Relaxed surfaces of Ni2FeCo2 (P-4m2)

Miller indices refer to the conventional cell with roughly a = 3.5 Å, c = 17.5 Å. A slab's termination, or an adsorbate's site, needn't be the most stable one. Unless it was free, the lattice is the bulk crystal's, which may come from another functional.

A (115) slab (32 Co, 16 Fe and 32 Ni atoms, net moment 121.5 μB), relaxed in RPBE:
80
Lattice="5.0692 0 0 2.5346 21.8266 0 0 0 20.3749" pbc="T T F"
Ni 2.542 1.402 7.099
Fe 5.077 1.391 7.128
Co 5.073 5.748 7.149
Ni 2.513 10.107 7.137
Fe 5.04 10.103 7.142
Ni 3.792 12.291 7.114
Co 6.321 12.289 7.135
Fe 2.526 14.472 7.139
Ni 5.068 14.474 7.129
Ni 3.798 16.668 7.133
Ni 6.348 16.664 7.127
Ni 2.548 18.841 7.107
Fe 5.089 18.855 7.132
Co 3.817 21.041 7.133
Ni 6.347 21.033 7.113
Co 1.291 3.595 7.165
Co 3.799 3.595 7.171
Co 2.538 5.751 7.184
Co 1.262 7.896 7.155
Co 3.794 7.895 7.157
Co 1.282 2.135 9.134
Co 3.821 2.131 9.136
Co 5.081 4.3 9.147
Co 1.271 6.448 9.138
Co 3.815 6.449 9.142
Fe 2.532 8.645 9.143
Co 3.791 10.828 9.134
Fe 5.051 13.003 9.103
Fe 2.526 17.4 9.125
Ni 3.811 19.566 9.148
Co 6.341 19.568 9.12
Ni 2.551 21.752 9.147
Fe 5.083 21.763 9.113
Co 2.546 4.293 9.153
Ni 5.07 8.651 9.179
Ni 6.32 10.828 9.164
Ni 2.514 13.013 9.161
Ni 3.784 15.196 9.16
Ni 6.319 15.205 9.167
Ni 5.059 17.391 9.166
Co 1.28 0.661 11.233
Co 3.806 0.662 11.237
Co 2.546 2.81 11.228
Co 5.08 2.817 11.222
Co 1.286 4.979 11.239
Co 3.816 4.975 11.241
Ni 2.55 7.185 11.228
Ni 3.81 9.371 11.227
Fe 2.525 11.537 11.25
Ni 5.059 11.546 11.209
Ni 3.784 13.741 11.215
Ni 6.319 13.731 11.208
Ni 2.513 15.924 11.214
Co 3.791 18.109 11.24
Ni 6.32 18.109 11.211
Fe 2.532 20.291 11.232
Ni 5.069 20.286 11.195
Fe 5.083 7.174 11.262
Co 1.272 9.369 11.255
Fe 5.051 15.934 11.272
Co 2.538 1.362 13.226
Co 5.072 1.359 13.191
Co 1.264 3.515 13.204
Co 3.825 3.515 13.21
Fe 2.542 5.719 13.247
Co 3.817 7.896 13.242
Fe 5.088 10.081 13.243
Ni 3.798 12.269 13.242
Ni 6.348 12.273 13.248
Fe 2.526 14.465 13.236
Ni 5.067 14.462 13.246
Co 6.321 16.648 13.24
Ni 2.512 18.83 13.238
Fe 5.04 18.833 13.233
Co 3.794 21.041 13.218
Co 6.331 21.041 13.22
Ni 5.076 5.708 13.276
Ni 1.278 7.903 13.262
Ni 2.548 10.096 13.268
Ni 3.792 16.646 13.261

A (115) slab with O added as an adsorbate (32 Co, 16 Fe, 32 Ni and 1 O atoms, net moment 123.1 μB), relaxed in RPBE with the first 40 atoms held:
81
Lattice="5.0692 0 0 2.5346 21.8266 0 0 0 20.3749" pbc="T T F"
Ni 2.542 1.402 5.849
Fe 5.077 1.391 5.878
Co 1.291 3.595 5.915
Co 3.799 3.595 5.921
Co 5.073 5.748 5.899
Co 2.538 5.751 5.934
Co 1.262 7.896 5.905
Co 3.794 7.895 5.907
Ni 2.513 10.107 5.887
Fe 5.04 10.103 5.892
Ni 3.792 12.291 5.864
Co 6.321 12.289 5.885
Fe 2.526 14.472 5.889
Ni 5.068 14.474 5.879
Ni 3.798 16.668 5.883
Ni 6.348 16.664 5.877
Ni 2.548 18.841 5.857
Fe 5.089 18.855 5.882
Co 3.817 21.041 5.883
Ni 6.347 21.033 5.863
Co 1.282 2.135 7.884
Co 3.821 2.131 7.886
Co 2.546 4.293 7.903
Co 5.081 4.3 7.897
Co 1.271 6.448 7.888
Co 3.815 6.449 7.892
Fe 2.532 8.645 7.893
Ni 5.07 8.651 7.929
Co 3.791 10.828 7.884
Ni 6.32 10.828 7.914
Ni 2.514 13.013 7.911
Fe 5.051 13.003 7.853
Ni 3.784 15.196 7.91
Ni 6.319 15.205 7.917
Fe 2.526 17.4 7.875
Ni 5.059 17.391 7.916
Ni 3.811 19.566 7.898
Co 6.341 19.568 7.87
Ni 2.551 21.752 7.897
Fe 5.083 21.763 7.863
Ni 5.069 20.276 9.945
Co 1.275 0.649 9.968
Co 3.81 0.651 9.972
Co 2.547 2.805 9.996
Co 5.083 2.811 9.977
Co 1.291 4.965 10.001
Co 3.817 4.962 10
Ni 2.551 7.183 9.983
Fe 5.085 7.182 9.992
Co 1.27 9.379 10.004
Ni 3.809 9.38 9.976
Fe 2.525 11.544 10
Ni 5.059 11.554 9.959
Ni 3.784 13.745 9.967
Ni 6.319 13.735 9.96
Ni 2.513 15.922 9.967
Fe 5.051 15.933 10.022
Co 3.791 18.103 9.992
Ni 6.319 18.102 9.962
Fe 2.532 20.279 9.977
Co 2.536 1.295 11.942
Co 5.072 1.329 11.925
Co 1.237 3.473 12.04
Co 3.859 3.476 12.038
Ni 5.078 5.775 11.978
Ni 1.274 7.939 12.001
Co 3.813 7.939 11.978
Ni 2.549 10.114 12.021
Fe 5.091 10.109 11.999
Ni 3.799 12.28 11.994
Ni 6.349 12.285 12
Fe 2.53 14.465 11.992
Ni 5.071 14.464 11.999
Ni 3.793 16.638 12.015
Co 6.324 16.642 11.995
Ni 2.512 18.812 11.992
Fe 5.039 18.819 11.989
Co 3.786 21.01 11.962
Co 6.337 21.01 11.963
Fe 2.546 5.787 12.065
O 2.548 4.274 13.154

A (115) slab with O added as an adsorbate (32 Co, 16 Fe, 32 Ni and 1 O atoms, net moment 122.9 μB), relaxed in RPBE with the first 40 atoms held:
81
Lattice="5.0692 0 0 2.5346 21.8266 0 0 0 20.3749" pbc="T T F"
Ni 2.542 1.402 5.849
Fe 5.077 1.391 5.878
Co 1.291 3.595 5.915
Co 3.799 3.595 5.921
Co 5.073 5.748 5.899
Co 2.538 5.751 5.934
Co 1.262 7.896 5.905
Co 3.794 7.895 5.907
Ni 2.513 10.107 5.887
Fe 5.04 10.103 5.892
Ni 3.792 12.291 5.864
Co 6.321 12.289 5.885
Fe 2.526 14.472 5.889
Ni 5.068 14.474 5.879
Ni 3.798 16.668 5.883
Ni 6.348 16.664 5.877
Ni 2.548 18.841 5.857
Fe 5.089 18.855 5.882
Co 3.817 21.041 5.883
Ni 6.347 21.033 5.863
Co 1.282 2.135 7.884
Co 3.821 2.131 7.886
Co 2.546 4.293 7.903
Co 5.081 4.3 7.897
Co 1.271 6.448 7.888
Co 3.815 6.449 7.892
Fe 2.532 8.645 7.893
Ni 5.07 8.651 7.929
Co 3.791 10.828 7.884
Ni 6.32 10.828 7.914
Ni 2.514 13.013 7.911
Fe 5.051 13.003 7.853
Ni 3.784 15.196 7.91
Ni 6.319 15.205 7.917
Fe 2.526 17.4 7.875
Ni 5.059 17.391 7.916
Ni 3.811 19.566 7.898
Co 6.341 19.568 7.87
Ni 2.551 21.752 7.897
Fe 5.083 21.763 7.863
Ni 5.07 20.291 9.943
Co 1.28 0.667 9.982
Co 3.804 0.667 9.988
Co 2.546 2.812 9.977
Co 5.079 2.819 9.971
Co 1.286 4.978 9.988
Co 3.816 4.974 9.992
Ni 2.552 7.181 9.981
Fe 5.084 7.17 10.013
Co 1.274 9.362 10.004
Ni 3.814 9.363 9.976
Fe 2.532 11.53 9.99
Ni 5.062 11.539 9.955
Ni 3.796 13.746 9.988
Ni 6.323 13.728 9.967
Ni 2.497 15.916 9.976
Fe 5.042 15.932 10.013
Co 3.786 18.116 9.973
Ni 6.315 18.101 9.969
Fe 2.531 20.297 9.982
Co 5.072 1.364 11.944
Co 2.537 1.369 11.978
Co 1.264 3.514 11.957
Co 3.823 3.514 11.963
Fe 2.541 5.712 12.003
Ni 5.076 5.7 12.028
Ni 1.278 7.89 12.013
Co 3.816 7.88 11.995
Ni 2.557 10.072 12.013
Fe 5.089 10.053 11.995
Ni 3.803 12.239 11.976
Ni 6.349 12.214 11.979
Ni 3.779 16.698 11.965
Ni 2.507 18.848 11.977
Fe 5.037 18.861 11.973
Co 3.791 21.054 11.97
Co 6.328 21.051 11.974
Fe 2.548 14.423 12.072
Ni 5.018 14.434 12.068
Co 6.31 16.676 12.062
O 6.345 15.187 13.201
